Relaxed structures: P-4m2 HgCdTe2(100) [zincblende (110)] on I-42d CuGaS2(110)

4 cells of HgCdTe2(100) on 3 of CuGaS2(110), with [001] along [1-11]; the film is strained by −0.4% and −2.1% in the plane and +1.4% along its normal. The learned potential PET-MAD placed the film on the substrate, for up to three pairs of terminations. DFT then relaxed up to 6 Å on each side of the interface, with the rest of the substrate held and the rest of the film rigid, and the same atoms of each slab alone.

The interface (20 Cd, 36 Cu, 36 Ga, 20 Hg, 72 S and 40 Te atoms), relaxed in r2SCAN+rVV10:
224
Lattice="6.4373 0 0 0.2435 18.2918 0 0 0 57.6" pbc="T T F"
S 3.248 2.337 6.583
S 1.183 8.434 6.583
S 5.556 14.531 6.583
S 5.389 5.406 6.907
S 3.324 11.504 6.907
S 1.26 17.601 6.907
Ga 2.929 0.373 7.428
Cu 5.068 3.237 7.436
Ga 0.864 6.47 7.428
Cu 3.003 9.334 7.436
Ga 5.237 12.568 7.428
Cu 0.939 15.431 7.436
Cu 2.353 2.87 8.604
Cu 0.289 8.968 8.604
Cu 4.661 15.065 8.604
S 0.088 2.283 8.815
S 2.195 5.25 8.782
Ga 4.312 6.092 8.78
S 4.461 8.38 8.815
S 6.568 11.347 8.782
Ga 2.247 12.189 8.78
S 2.397 14.477 8.815
S 4.503 17.445 8.782
Ga 6.62 18.287 8.78
S 3.263 2.287 10.649
Cu 1.143 6.093 10.644
S 1.199 8.384 10.649
Cu 5.516 12.19 10.644
S 5.572 14.482 10.649
Cu 3.451 18.287 10.644
Ga 5.424 3.061 10.659
S 5.42 5.346 10.666
Ga 3.359 9.158 10.659
S 3.355 11.443 10.666
Ga 1.295 15.255 10.659
S 1.29 17.541 10.666
Cu 0 0 12.535
S 6.467 2.285 12.537
Ga 2.186 3.049 12.535
S 2.218 5.337 12.533
Cu 4.373 6.097 12.535
S 4.402 8.382 12.537
Ga 0.122 9.146 12.535
S 0.153 11.434 12.533
Cu 2.308 12.194 12.535
S 2.337 14.48 12.537
Ga 4.495 15.243 12.535
S 4.526 17.531 12.533
Ga 3.219 0 14.411
S 3.25 2.288 14.412
Cu 5.405 3.049 14.411
S 5.434 5.334 14.409
Ga 1.154 6.097 14.411
S 1.185 8.385 14.412
Cu 3.34 9.146 14.411
S 3.37 11.431 14.409
Ga 5.527 12.194 14.411
S 5.558 14.482 14.412
Cu 1.276 15.243 14.411
S 1.305 17.528 14.409
Ga 0 0 16.286
S 0.031 2.288 16.285
Cu 2.186 3.049 16.286
S 2.216 5.334 16.288
Ga 4.373 6.097 16.286
S 4.404 8.385 16.285
Cu 0.122 9.146 16.286
S 6.588 11.431 16.288
Ga 2.308 12.194 16.286
S 2.34 14.482 16.285
Cu 4.495 15.243 16.286
S 4.524 17.528 16.288
Cu 3.219 0 18.162
S 3.248 2.285 18.161
Ga 5.405 3.049 18.162
S 5.436 5.337 18.164
Cu 1.154 6.097 18.162
S 1.183 8.382 18.161
Ga 3.34 9.146 18.162
S 3.372 11.434 18.164
Cu 5.527 12.194 18.162
S 5.556 14.48 18.161
Ga 1.276 15.243 18.162
S 1.307 17.531 18.164
Cu 0 0 20.038
S 6.467 2.285 20.04
Ga 2.186 3.049 20.038
S 2.218 5.337 20.036
Cu 4.373 6.097 20.038
S 4.402 8.382 20.04
Ga 0.122 9.146 20.038
S 0.153 11.434 20.036
Cu 2.308 12.194 20.038
S 2.337 14.48 20.04
Ga 4.495 15.243 20.038
S 4.526 17.531 20.036
Ga 3.219 0 21.914
S 3.25 2.288 21.916
Cu 5.405 3.049 21.914
S 5.434 5.334 21.912
Ga 1.154 6.097 21.914
S 1.185 8.385 21.916
Cu 3.34 9.146 21.914
S 3.37 11.431 21.912
Ga 5.527 12.194 21.914
S 5.558 14.482 21.916
Cu 1.276 15.243 21.914
S 1.305 17.528 21.912
S 4.429 8.363 23.718
S 4.547 17.49 23.75
Ga 0.004 0.001 23.774
S 0.074 2.296 23.774
Cu 2.22 3.077 23.794
S 2.188 5.355 23.817
Ga 4.369 6.07 23.816
Cu 0.131 9.153 23.8
S 0.181 11.451 23.809
Ga 2.331 12.245 23.773
S 2.308 14.513 23.815
Cu 4.507 15.187 23.859
Cu 3.236 0.067 25.544
Ga 3.319 9.18 25.538
S 3.351 2.328 25.62
S 1.23 8.287 25.623
S 3.462 11.45 25.598
S 1.346 17.502 25.62
Ga 5.518 3.046 25.687
Cu 1.129 5.945 25.747
Ga 1.208 15.186 25.733
S 5.345 5.339 25.776
S 5.481 14.438 25.801
Cu 5.666 12.099 25.857
Ga 6.292 9.57 26.834
Cu 6.096 0.103 27.06
S 4.45 8.422 27.324
Cu 2.462 12.268 27.432
S 0.227 2.221 27.54
Cu 4.049 6.092 27.55
S 4.336 17.639 27.486
Ga 2.429 3.024 27.584
S 2.207 14.512 27.642
Ga 4.296 15.402 27.588
S 1.905 5.214 27.739
S 0.372 11.501 27.74
Cd 6.266 4.338 29.284
Te 3.633 11.202 29.668
Te 3.836 2.426 29.795
Cd 5.434 18.235 29.815
Te 4.511 6.387 30.098
Cd 5.931 12.623 30.078
Te 4.964 15.338 30.13
Cd 5.21 9.04 30.301
Hg 2.758 15.615 31.892
Te 1.01 17.881 31.908
Te 0.755 4.085 32.011
Hg 2.554 6.161 32.09
Te 0.952 8.639 32.06
Hg 2.37 1.839 32.228
Hg 2.551 10.878 32.234
Te 1.138 13.283 32.202
Te 4.103 1.887 34.411
Cd 5.76 4.157 34.408
Te 4.164 6.46 34.411
Cd 5.821 8.73 34.408
Te 4.225 11.033 34.411
Cd 5.882 13.303 34.408
Te 4.286 15.606 34.411
Cd 5.943 17.876 34.408
Hg 2.511 1.909 36.749
Te 0.89 4.209 36.745
Hg 2.571 6.481 36.749
Te 0.951 8.782 36.745
Hg 2.632 11.054 36.749
Te 1.012 13.355 36.745
Hg 2.693 15.627 36.749
Te 1.073 17.928 36.745
Te 4.103 1.887 39.085
Cd 5.76 4.157 39.083
Te 4.164 6.46 39.085
Cd 5.821 8.73 39.083
Te 4.225 11.033 39.085
Cd 5.882 13.303 39.083
Te 4.286 15.606 39.085
Cd 5.943 17.876 39.083
Hg 2.511 1.909 41.424
Te 0.89 4.209 41.419
Hg 2.571 6.481 41.424
Te 0.951 8.782 41.419
Hg 2.632 11.054 41.424
Te 1.012 13.355 41.419
Hg 2.693 15.627 41.424
Te 1.073 17.928 41.419
Te 4.103 1.887 43.76
Cd 5.76 4.157 43.758
Te 4.164 6.46 43.76
Cd 5.821 8.73 43.758
Te 4.225 11.033 43.76
Cd 5.882 13.303 43.758
Te 4.286 15.606 43.76
Cd 5.943 17.876 43.758
Hg 2.511 1.909 46.099
Te 0.89 4.209 46.094
Hg 2.571 6.481 46.099
Te 0.951 8.782 46.094
Hg 2.632 11.054 46.099
Te 1.012 13.355 46.094
Hg 2.693 15.627 46.099
Te 1.073 17.928 46.094
Te 4.162 1.927 48.397
Te 4.222 6.5 48.397
Te 4.283 11.072 48.397
Te 4.344 15.645 48.397
Cd 5.851 4.197 48.517
Cd 5.912 8.77 48.517
Cd 5.973 13.343 48.517
Cd 6.034 17.916 48.517
Hg 2.05 1.909 50.179
Hg 2.11 6.482 50.179
Hg 2.171 11.055 50.179
Hg 2.232 15.628 50.179
Te 0.747 4.214 51.002
Te 0.808 8.787 51.002
Te 0.869 13.36 51.002
Te 0.93 17.933 51.002

The strained slab of P-4m2 HgCdTe2(100) [zincblende (110)] alone (20 Cd, 20 Hg and 40 Te atoms), relaxed in r2SCAN+rVV10:
80
Lattice="6.4373 0 0 0.2435 18.2918 0 0 0 34.56" pbc="T T F"
Te 3.989 1.902 6.533
Te 4.049 6.475 6.532
Te 4.11 11.048 6.533
Te 4.171 15.621 6.533
Cd 5.335 4.171 7.376
Cd 5.396 8.743 7.375
Cd 5.457 13.316 7.376
Cd 5.518 17.889 7.376
Hg 2.665 1.892 8.989
Hg 2.726 6.464 8.989
Hg 2.786 11.037 8.989
Hg 2.847 15.61 8.989
Te 0.991 4.193 9.173
Te 1.051 8.766 9.173
Te 1.112 13.339 9.173
Te 1.173 17.912 9.173
Te 4.118 1.885 11.446
Cd 5.776 4.155 11.444
Te 4.179 6.458 11.446
Cd 5.836 8.728 11.444
Te 4.24 11.031 11.446
Cd 5.897 13.301 11.444
Te 4.301 15.604 11.446
Cd 5.958 17.874 11.444
Hg 2.526 1.906 13.785
Te 0.905 4.207 13.78
Hg 2.587 6.479 13.785
Te 0.966 8.78 13.78
Hg 2.647 11.052 13.785
Te 1.027 13.353 13.78
Hg 2.708 15.625 13.785
Te 1.088 17.926 13.78
Te 4.118 1.885 16.121
Cd 5.776 4.155 16.119
Te 4.179 6.458 16.121
Cd 5.836 8.728 16.119
Te 4.24 11.031 16.121
Cd 5.897 13.301 16.119
Te 4.301 15.604 16.121
Cd 5.958 17.874 16.119
Hg 2.526 1.906 18.459
Te 0.905 4.207 18.455
Hg 2.587 6.479 18.459
Te 0.966 8.78 18.455
Hg 2.647 11.052 18.459
Te 1.027 13.353 18.455
Hg 2.708 15.625 18.459
Te 1.088 17.926 18.455
Te 4.118 1.885 20.796
Cd 5.776 4.155 20.793
Te 4.179 6.458 20.796
Cd 5.836 8.728 20.793
Te 4.24 11.031 20.796
Cd 5.897 13.301 20.793
Te 4.301 15.604 20.796
Cd 5.958 17.874 20.793
Hg 2.526 1.906 23.134
Te 0.905 4.207 23.13
Hg 2.587 6.479 23.134
Te 0.966 8.78 23.13
Hg 2.647 11.052 23.134
Te 1.027 13.353 23.13
Hg 2.708 15.625 23.134
Te 1.088 17.926 23.13
Te 4.177 1.924 25.433
Te 4.237 6.497 25.433
Te 4.298 11.07 25.433
Te 4.359 15.643 25.433
Cd 5.867 4.195 25.553
Cd 5.927 8.768 25.553
Cd 5.988 13.34 25.553
Cd 6.049 17.913 25.553
Hg 2.065 1.907 27.215
Hg 2.125 6.48 27.215
Hg 2.186 11.053 27.215
Hg 2.247 15.626 27.215
Te 0.762 4.212 28.038
Te 0.823 8.785 28.038
Te 0.884 13.358 28.038
Te 0.945 17.931 28.038

The interface (20 Cd, 36 Cu, 36 Ga, 20 Hg, 72 S and 40 Te atoms), relaxed in r2SCAN+rVV10:
224
Lattice="6.4373 0 0 0.2435 18.2918 0 0 0 57.6" pbc="T T F"
S 3.248 2.337 6.533
S 1.183 8.434 6.533
S 5.556 14.531 6.533
S 5.389 5.406 6.857
S 3.324 11.504 6.857
S 1.26 17.601 6.857
Ga 2.929 0.373 7.378
Cu 5.068 3.237 7.386
Ga 0.864 6.47 7.378
Cu 3.003 9.334 7.386
Ga 5.237 12.568 7.378
Cu 0.939 15.431 7.386
Cu 2.353 2.87 8.554
Cu 0.289 8.968 8.554
Cu 4.661 15.065 8.554
S 2.195 5.25 8.732
Ga 4.312 6.092 8.73
S 6.568 11.347 8.732
Ga 2.247 12.189 8.73
S 4.503 17.445 8.732
Ga 6.62 18.287 8.73
S 0.088 2.283 8.765
S 4.461 8.38 8.765
S 2.397 14.477 8.765
S 3.263 2.287 10.599
Ga 5.424 3.061 10.609
S 5.42 5.346 10.616
Cu 1.143 6.093 10.594
S 1.199 8.384 10.599
Ga 3.359 9.158 10.609
S 3.355 11.443 10.616
Cu 5.516 12.19 10.594
S 5.572 14.482 10.599
Ga 1.295 15.255 10.609
S 1.29 17.541 10.616
Cu 3.451 18.287 10.594
Cu 0 0 12.485
S 6.467 2.285 12.487
Ga 2.186 3.049 12.485
S 2.218 5.337 12.483
Cu 4.373 6.097 12.485
S 4.402 8.382 12.487
Ga 0.122 9.146 12.485
S 0.153 11.434 12.483
Cu 2.308 12.194 12.485
S 2.337 14.48 12.487
Ga 4.495 15.243 12.485
S 4.526 17.531 12.483
Ga 3.219 0 14.361
S 3.25 2.288 14.362
Cu 5.405 3.049 14.361
S 5.434 5.334 14.359
Ga 1.154 6.097 14.361
S 1.185 8.385 14.362
Cu 3.34 9.146 14.361
S 3.37 11.431 14.359
Ga 5.527 12.194 14.361
S 5.558 14.482 14.362
Cu 1.276 15.243 14.361
S 1.305 17.528 14.359
Ga 0 0 16.236
S 0.031 2.288 16.235
Cu 2.186 3.049 16.236
S 2.216 5.334 16.238
Ga 4.373 6.097 16.236
S 4.404 8.385 16.235
Cu 0.122 9.146 16.236
S 6.588 11.431 16.238
Ga 2.308 12.194 16.236
S 2.34 14.482 16.235
Cu 4.495 15.243 16.236
S 4.524 17.528 16.238
Cu 3.219 0 18.112
S 3.248 2.285 18.11
Ga 5.405 3.049 18.112
S 5.436 5.337 18.114
Cu 1.154 6.097 18.112
S 1.183 8.382 18.11
Ga 3.34 9.146 18.112
S 3.372 11.434 18.114
Cu 5.527 12.194 18.112
S 5.556 14.48 18.11
Ga 1.276 15.243 18.112
S 1.307 17.531 18.114
Cu 0 0 19.988
S 6.467 2.285 19.99
Ga 2.186 3.049 19.988
S 2.218 5.337 19.986
Cu 4.373 6.097 19.988
S 4.402 8.382 19.99
Ga 0.122 9.146 19.988
S 0.153 11.434 19.986
Cu 2.308 12.194 19.988
S 2.337 14.48 19.99
Ga 4.495 15.243 19.988
S 4.526 17.531 19.986
Ga 3.219 0 21.864
S 3.25 2.288 21.866
Cu 5.405 3.049 21.864
S 5.434 5.334 21.862
Ga 1.154 6.097 21.864
S 1.185 8.385 21.866
Cu 3.34 9.146 21.864
S 3.37 11.431 21.862
Ga 5.527 12.194 21.864
S 5.558 14.482 21.866
Cu 1.276 15.243 21.864
S 1.305 17.528 21.862
S 0.063 2.272 23.654
Cu 2.199 3.059 23.724
S 2.214 5.336 23.744
Ga 4.368 6.132 23.73
S 0.172 11.411 23.706
Ga 2.32 12.207 23.737
S 4.359 8.405 23.756
Cu 6.539 9.119 23.77
S 2.352 14.503 23.754
Cu 4.508 15.261 23.751
S 4.524 17.545 23.773
Ga 0.266 18.279 23.773
S 3.275 2.241 25.543
Ga 5.396 3.075 25.48
Cu 5.561 12.248 25.542
S 5.459 5.364 25.575
S 3.415 11.414 25.581
S 5.618 14.515 25.604
Cu 1.189 6.079 25.656
S 1.09 8.375 25.686
Ga 3.259 9.097 25.671
Ga 1.353 15.253 25.692
S 1.306 17.559 25.718
Cu 3.543 18.222 25.798
Cu 1.996 12.32 27.058
S 0.048 2.349 27.274
Cu 6.099 0.123 27.428
Ga 2.216 3.145 27.366
S 6.459 11.457 27.433
S 2.3 5.402 27.475
Cu 4.436 6.101 27.504
Ga 6.34 9.224 27.512
Ga 4.56 15.27 27.487
S 4.235 8.391 27.568
S 2.412 14.463 27.571
S 4.365 17.473 27.755
Te 5.624 4.824 29.426
Hg 2.809 2.356 29.639
Te 5.9 14.082 29.697
Te 0.342 0.377 29.934
Hg 1.161 11.754 29.941
Te 0.592 8.922 30.036
Hg 1.514 6.028 30.106
Hg 1.225 16.055 30.299
Cd 4.898 9.159 31.891
Te 3.156 11.467 31.992
Cd 5.139 18.29 31.957
Cd 4.883 4.62 32.083
Te 3.208 6.855 32.138
Te 3.299 16.133 32.156
Te 3.337 2.3 32.342
Cd 4.707 13.749 32.257
Te 6.268 0.053 34.438
Hg 1.512 2.325 34.442
Te 6.329 4.626 34.438
Hg 1.573 6.898 34.442
Te 6.39 9.198 34.438
Hg 1.634 11.471 34.442
Te 6.451 13.771 34.438
Hg 1.695 16.044 34.442
Cd 4.701 0 36.776
Te 3.105 2.304 36.779
Cd 4.762 4.573 36.776
Te 3.166 6.877 36.779
Cd 4.823 9.146 36.776
Te 3.226 11.449 36.779
Cd 4.884 13.719 36.776
Te 3.287 16.023 36.779
Te 6.268 0.053 39.112
Hg 1.512 2.325 39.117
Te 6.329 4.626 39.112
Hg 1.573 6.898 39.117
Te 6.39 9.198 39.112
Hg 1.634 11.471 39.117
Te 6.451 13.771 39.112
Hg 1.695 16.044 39.117
Cd 4.701 0 41.451
Te 3.105 2.304 41.453
Cd 4.762 4.573 41.451
Te 3.166 6.877 41.453
Cd 4.823 9.146 41.451
Te 3.226 11.449 41.453
Cd 4.884 13.719 41.451
Te 3.287 16.023 41.453
Te 6.268 0.053 43.787
Hg 1.512 2.325 43.792
Te 6.329 4.626 43.787
Hg 1.573 6.898 43.792
Te 6.39 9.198 43.787
Hg 1.634 11.471 43.792
Te 6.451 13.771 43.787
Hg 1.695 16.044 43.792
Cd 4.701 0 46.126
Te 3.105 2.304 46.128
Cd 4.762 4.573 46.126
Te 3.166 6.877 46.128
Cd 4.823 9.146 46.126
Te 3.226 11.449 46.128
Cd 4.884 13.719 46.126
Te 3.287 16.023 46.128
Te 6.349 0.039 48.401
Te 6.41 4.612 48.401
Te 6.471 9.185 48.401
Te 6.532 13.758 48.401
Hg 1.652 2.311 48.582
Hg 1.713 6.884 48.582
Hg 1.774 11.457 48.582
Hg 1.835 16.03 48.582
Cd 4.263 0.022 50.213
Cd 4.324 4.595 50.213
Cd 4.385 9.168 50.213
Cd 4.445 13.741 50.213
Te 2.953 2.327 51.052
Te 3.014 6.9 51.052
Te 3.074 11.473 51.052
Te 3.135 16.046 51.052

The strained slab of P-4m2 HgCdTe2(100) [zincblende (110)] alone (20 Cd, 20 Hg and 40 Te atoms), relaxed in r2SCAN+rVV10:
80
Lattice="6.4373 0 0 0.2435 18.2918 0 0 0 34.56" pbc="T T F"
Te 6.149 0.056 6.539
Te 6.209 4.628 6.539
Te 6.27 9.202 6.539
Te 6.331 13.774 6.54
Hg 1.045 2.322 7.376
Hg 1.104 6.894 7.377
Hg 1.165 11.467 7.378
Hg 1.226 16.041 7.378
Cd 4.787 0.041 8.99
Cd 4.848 4.614 8.99
Cd 4.909 9.186 8.99
Cd 4.97 13.759 8.99
Te 3.164 2.345 9.149
Te 3.224 6.917 9.149
Te 3.286 11.49 9.149
Te 3.346 16.063 9.149
Te 6.263 0.056 11.424
Hg 1.507 2.328 11.428
Te 6.324 4.629 11.424
Hg 1.568 6.901 11.428
Te 6.385 9.202 11.424
Hg 1.629 11.474 11.428
Te 6.446 13.775 11.424
Hg 1.69 16.047 11.428
Cd 4.696 0.004 13.762
Te 3.1 2.307 13.764
Cd 4.757 4.577 13.762
Te 3.161 6.88 13.764
Cd 4.818 9.15 13.762
Te 3.222 11.453 13.764
Cd 4.879 13.723 13.762
Te 3.282 16.026 13.764
Te 6.263 0.056 16.099
Hg 1.507 2.328 16.103
Te 6.324 4.629 16.099
Hg 1.568 6.901 16.103
Te 6.385 9.202 16.099
Hg 1.629 11.474 16.103
Te 6.446 13.775 16.099
Hg 1.69 16.047 16.103
Cd 4.696 0.004 18.437
Te 3.1 2.307 18.439
Cd 4.757 4.577 18.437
Te 3.161 6.88 18.439
Cd 4.818 9.15 18.437
Te 3.222 11.453 18.439
Cd 4.879 13.723 18.437
Te 3.282 16.026 18.439
Te 6.263 0.056 20.773
Hg 1.507 2.328 20.778
Te 6.324 4.629 20.773
Hg 1.568 6.901 20.778
Te 6.385 9.202 20.773
Hg 1.629 11.474 20.778
Te 6.446 13.775 20.773
Hg 1.69 16.047 20.778
Cd 4.696 0.004 23.112
Te 3.1 2.307 23.114
Cd 4.757 4.577 23.112
Te 3.161 6.88 23.114
Cd 4.818 9.15 23.112
Te 3.222 11.453 23.114
Cd 4.879 13.723 23.112
Te 3.282 16.026 23.114
Te 6.344 0.043 25.387
Te 6.405 4.616 25.387
Te 6.466 9.189 25.387
Te 6.527 13.762 25.387
Hg 1.647 2.315 25.568
Hg 1.708 6.888 25.568
Hg 1.769 11.46 25.568
Hg 1.83 16.034 25.568
Cd 4.258 0.026 27.199
Cd 4.319 4.599 27.199
Cd 4.38 9.172 27.199
Cd 4.441 13.745 27.199
Te 2.948 2.33 28.038
Te 3.009 6.903 28.038
Te 3.07 11.476 28.038
Te 3.13 16.049 28.038
